Relaxed structures: ZrNb3O6

In ZrNb3O6, a fraction x of the Nb atoms was replaced by Ta. Every composition used one cell of 20 atoms with 6 of these sites, and the atoms and the lattice relaxed.

ZrNb3O6 (R-3), relaxed in MS1 (VASP):
{"group": "R-3", "cell": {"a": 8.191, "c": 14.568}, "sites": [["Nb", "18f", 0.0209, 0.2082, 0.4226], ["O", "18f", 0.0213, 0.2037, 0.672], ["O", "18f", 0.0797, 0.5045, 0.83], ["Zr", "6c", 0, 0, 0.2227]]}

Zr2TaNb5O12 (P1), relaxed in PBEsol (our DFT code):
20
Lattice="4.0711 2.3423 4.8351 -4.065 2.3465 4.8279 0.0067 -4.6835 4.8289" pbc="T T T"
Zr 0.007 -0.007 3.244
O 0.649 -1.446 4.751
O -1.572 0.193 4.756
O 0.929 1.292 4.759
Nb -0.946 -1.319 6.121
Nb 1.625 -0.167 6.124
Ta -0.658 1.485 6.121
O -0.319 -2.907 7.199
O 2.694 1.173 7.203
O -2.346 1.748 7.182
O 2.365 -1.738 7.294
O -2.681 -1.165 7.295
O 0.323 2.908 7.277
Nb 0.675 -1.482 8.373
Nb -1.611 0.164 8.378
Nb 0.961 1.318 8.375
O -0.929 -1.301 9.744
O 1.588 -0.165 9.739
O -0.638 1.451 9.739
Zr 0.013 0.018 11.244

Zr2Ta3Nb3O12 (P1), relaxed in PBEsol (our DFT code):
20
Lattice="4.0735 2.3444 4.8318 -4.0576 2.3259 4.8273 -0.008 -4.6911 4.8397" pbc="T T T"
Zr -0.014 -0.003 3.242
O 0.675 -1.461 4.751
O -1.569 0.181 4.754
O 0.946 1.269 4.763
Nb -0.949 -1.329 6.123
Ta 1.619 -0.18 6.13
Ta -0.656 1.471 6.126
O -0.333 -2.925 7.203
O 2.701 1.15 7.186
O -2.348 1.724 7.202
O 2.363 -1.742 7.283
O -2.693 -1.169 7.319
O 0.332 2.9 7.279
Nb 0.668 -1.496 8.377
Ta -1.61 0.15 8.379
Nb 0.958 1.303 8.378
O -0.952 -1.303 9.747
O 1.58 -0.178 9.747
O -0.667 1.44 9.746
Zr 0.028 -0.011 11.252

Zr2Ta3Nb3O12 (P1), relaxed in MS1 (VASP):
20
Lattice="4.1067 2.3596 4.8526 -4.0913 2.3404 4.849 -0.0089 -4.7269 4.8639" pbc="T T T"
Zr -0.014 -0.008 3.237
O 0.689 -1.457 4.774
O -1.57 0.161 4.774
O 0.932 1.276 4.788
Nb -0.936 -1.34 6.158
Ta 1.615 -0.167 6.163
Ta -0.669 1.454 6.161
O -0.296 -2.948 7.237
O 2.698 1.187 7.215
O -2.382 1.696 7.232
O 2.397 -1.717 7.32
O 0.292 2.915 7.31
O -2.691 -1.212 7.356
Nb 0.682 -1.49 8.412
Ta -1.607 0.132 8.411
Nb 0.942 1.308 8.409
O -0.94 -1.313 9.79
O 1.58 -0.163 9.795
O -0.683 1.43 9.789
Zr 0.025 -0.013 11.324

Zr2Ta5NbO12 (P1), relaxed in PBEsol (our DFT code):
20
Lattice="4.0691 2.342 4.8372 -4.0581 2.3347 4.8315 -0.0008 -4.6839 4.8378" pbc="T T T"
Zr -0.012 -0.007 3.243
O 0.654 -1.462 4.755
O -1.569 0.172 4.761
O 0.946 1.292 4.756
Ta -0.947 -1.312 6.13
Ta 1.618 -0.169 6.131
Ta -0.652 1.479 6.135
O -0.333 -2.913 7.206
O 2.707 1.152 7.186
O -2.348 1.741 7.207
O 2.357 -1.749 7.306
O -2.687 -1.165 7.303
O 0.336 2.909 7.285
Ta 0.668 -1.481 8.382
Ta -1.604 0.166 8.378
Nb 0.959 1.312 8.382
O -0.936 -1.3 9.749
O 1.597 -0.185 9.758
O -0.667 1.446 9.755
Zr 0.013 0.002 11.259

ZrTa3O6 (R-3), relaxed in MS1 (VASP):
{"group": "R-3", "cell": {"a": 8.178, "c": 14.562}, "sites": [["O", "18f", 0.0212, 0.205, 0.6722], ["O", "18f", 0.0801, 0.5032, 0.8298], ["Ta", "18f", 0.0215, 0.207, 0.4231], ["Zr", "6c", 0, 0, 0.2222]]}
